Relaxed structures from a DFT study of PH adsorbed on Co(0001)

They can include metastable forms and reference structures, such as a clean host or a free molecule. Learned potentials proposed many of the starting structures, and made any amorphous part.

A slab (Co64HP, net moment 103.1 μB), relaxed in rev-vdW-DF2 with the first 32 atoms held:
66
Lattice="9.913 0 0 -4.9565 8.5849 0 0 0 22.5" pbc="T T F"
Co 0 1.431 6
Co 2.478 1.431 6
Co 4.957 1.431 6
Co 7.435 1.431 6
Co -1.239 3.577 6
Co 1.239 3.577 6
Co 3.717 3.577 6
Co 6.196 3.577 6
Co -2.478 5.723 6
Co 0 5.723 6
Co 2.478 5.723 6
Co 4.957 5.723 6
Co -3.717 7.87 6
Co -1.239 7.87 6
Co 1.239 7.87 6
Co 3.717 7.87 6
Co 1.239 0.715 8.001
Co 3.717 0.715 8.001
Co 6.196 0.715 8.001
Co 8.674 0.715 8.001
Co 0 2.862 8.001
Co 2.478 2.862 8.001
Co 4.957 2.862 8.001
Co 7.435 2.862 8.001
Co -1.239 5.008 8.001
Co 1.239 5.008 8.001
Co 3.717 5.008 8.001
Co 6.196 5.008 8.001
Co -2.478 7.154 8.001
Co 0 7.154 8.001
Co 2.478 7.154 8.001
Co 4.957 7.154 8.001
Co 0.005 1.425 10.039
Co 2.482 1.428 10.035
Co 4.96 1.427 10.048
Co 7.439 1.428 10.036
Co -1.236 3.575 10.039
Co 1.247 3.576 10.039
Co 3.729 3.573 10.034
Co 6.195 3.572 10.034
Co -2.474 5.726 10.034
Co 0.005 5.721 10.036
Co 2.484 5.728 10.034
Co -3.709 7.862 10.034
Co -1.234 7.868 10.048
Co 1.243 7.868 10.05
Co 3.716 7.862 10.034
Co 4.961 5.721 10.056
Co 1.246 0.72 11.977
Co 3.716 0.716 11.985
Co 6.201 0.716 11.985
Co 8.674 0.72 11.979
Co 0.003 2.86 11.978
Co 2.477 2.854 11.977
Co 4.959 2.853 11.992
Co 7.443 2.854 11.978
Co -1.229 5.005 11.978
Co 1.235 5.005 11.979
Co 3.643 4.96 12.014
Co 6.275 4.962 12.014
Co 0.002 7.149 11.985
Co -2.469 7.156 11.992
Co 2.474 7.157 11.993
Co 4.96 7.242 12.014
P 4.956 5.723 13.535
H 4.944 5.728 14.966

A slab (Co64HP, net moment 103.3 μB), relaxed in rev-vdW-DF2 with the first 32 atoms held:
66
Lattice="9.913 0 0 -4.9565 8.5849 0 0 0 22.5" pbc="T T F"
Co 0 1.431 6
Co 2.478 1.431 6
Co 4.957 1.431 6
Co 7.435 1.431 6
Co -1.239 3.577 6
Co 1.239 3.577 6
Co 3.717 3.577 6
Co 6.196 3.577 6
Co -2.478 5.723 6
Co 0 5.723 6
Co 2.478 5.723 6
Co 4.957 5.723 6
Co -3.717 7.87 6
Co -1.239 7.87 6
Co 1.239 7.87 6
Co 3.717 7.87 6
Co 1.239 0.715 8.001
Co 3.717 0.715 8.001
Co 6.196 0.715 8.001
Co 8.674 0.715 8.001
Co 0 2.862 8.001
Co 2.478 2.862 8.001
Co 4.957 2.862 8.001
Co 7.435 2.862 8.001
Co -1.239 5.008 8.001
Co 1.239 5.008 8.001
Co 3.717 5.008 8.001
Co 6.196 5.008 8.001
Co -2.478 7.154 8.001
Co 0 7.154 8.001
Co 2.478 7.154 8.001
Co 4.957 7.154 8.001
Co 0.005 1.427 10.041
Co 2.484 1.427 10.041
Co 4.962 1.429 10.04
Co 7.441 1.423 10.019
Co 1.245 3.575 10.041
Co 3.723 3.574 10.041
Co 0.01 5.722 10.019
Co 2.483 5.721 10.04
Co 4.958 5.722 10.02
Co -3.712 7.866 10.041
Co -1.235 7.866 10.041
Co 1.244 7.867 10.038
Co 3.722 7.866 10.04
Co -1.235 3.575 10.051
Co 6.203 3.576 10.051
Co -2.474 5.717 10.051
Co 1.244 0.714 11.979
Co 3.72 0.713 11.979
Co 6.196 0.711 11.974
Co 8.68 0.709 11.977
Co 7.438 2.798 12.019
Co 0.009 2.856 11.997
Co 2.482 2.857 11.979
Co 4.955 2.857 11.998
Co -1.182 5.037 12.018
Co 1.248 5.005 11.977
Co 3.716 5.005 11.976
Co 6.146 5.036 12.021
Co -2.475 7.158 11.999
Co 0.005 7.156 11.974
Co 2.482 7.152 11.983
Co 4.957 7.156 11.976
P -2.468 4.289 13.577
H -2.449 4.28 15.005

A slab (Co64HP, net moment 103.3 μB), relaxed in rev-vdW-DF2 with the first 32 atoms held:
66
Lattice="9.913 0 0 -4.9565 8.5849 0 0 0 22.5" pbc="T T F"
Co 0 1.431 6
Co 2.478 1.431 6
Co 4.957 1.431 6
Co 7.435 1.431 6
Co -1.239 3.577 6
Co 1.239 3.577 6
Co 3.717 3.577 6
Co 6.196 3.577 6
Co -2.478 5.723 6
Co 0 5.723 6
Co 2.478 5.723 6
Co 4.957 5.723 6
Co -3.717 7.87 6
Co -1.239 7.87 6
Co 1.239 7.87 6
Co 3.717 7.87 6
Co 1.239 0.715 8.001
Co 3.717 0.715 8.001
Co 6.196 0.715 8.001
Co 8.674 0.715 8.001
Co 0 2.862 8.001
Co 2.478 2.862 8.001
Co 4.957 2.862 8.001
Co 7.435 2.862 8.001
Co -1.239 5.008 8.001
Co 1.239 5.008 8.001
Co 3.717 5.008 8.001
Co 6.196 5.008 8.001
Co -2.478 7.154 8.001
Co 0 7.154 8.001
Co 2.478 7.154 8.001
Co 4.957 7.154 8.001
Co 0.005 1.429 10.043
Co 7.439 1.429 10.042
Co -1.235 3.575 10.041
Co 1.24 3.576 10.022
Co 6.205 3.577 10.019
Co -2.474 5.721 10.039
Co 0.004 5.721 10.041
Co 2.482 5.72 10.043
Co 4.959 5.72 10.042
Co -3.713 7.868 10.042
Co -1.234 7.862 10.019
Co 1.243 7.866 10.042
Co 3.721 7.867 10.042
Co 2.485 1.431 10.052
Co 4.959 1.429 10.051
Co 3.72 3.572 10.052
Co 1.236 0.711 11.999
Co 3.719 0.651 12.018
Co 6.203 0.711 11.999
Co 8.677 0.712 11.98
Co -0.002 2.86 11.977
Co 2.43 2.889 12.024
Co 5.013 2.892 12.018
Co 7.442 2.86 11.977
Co -1.236 5.006 11.983
Co 1.24 5.01 11.977
Co 3.72 5.013 11.999
Co 6.2 5.011 11.974
Co -2.479 7.149 11.974
Co 0.006 7.148 11.977
Co 2.483 7.153 11.98
Co 4.958 7.153 11.979
P 3.733 2.137 13.579
H 3.765 2.116 15.008
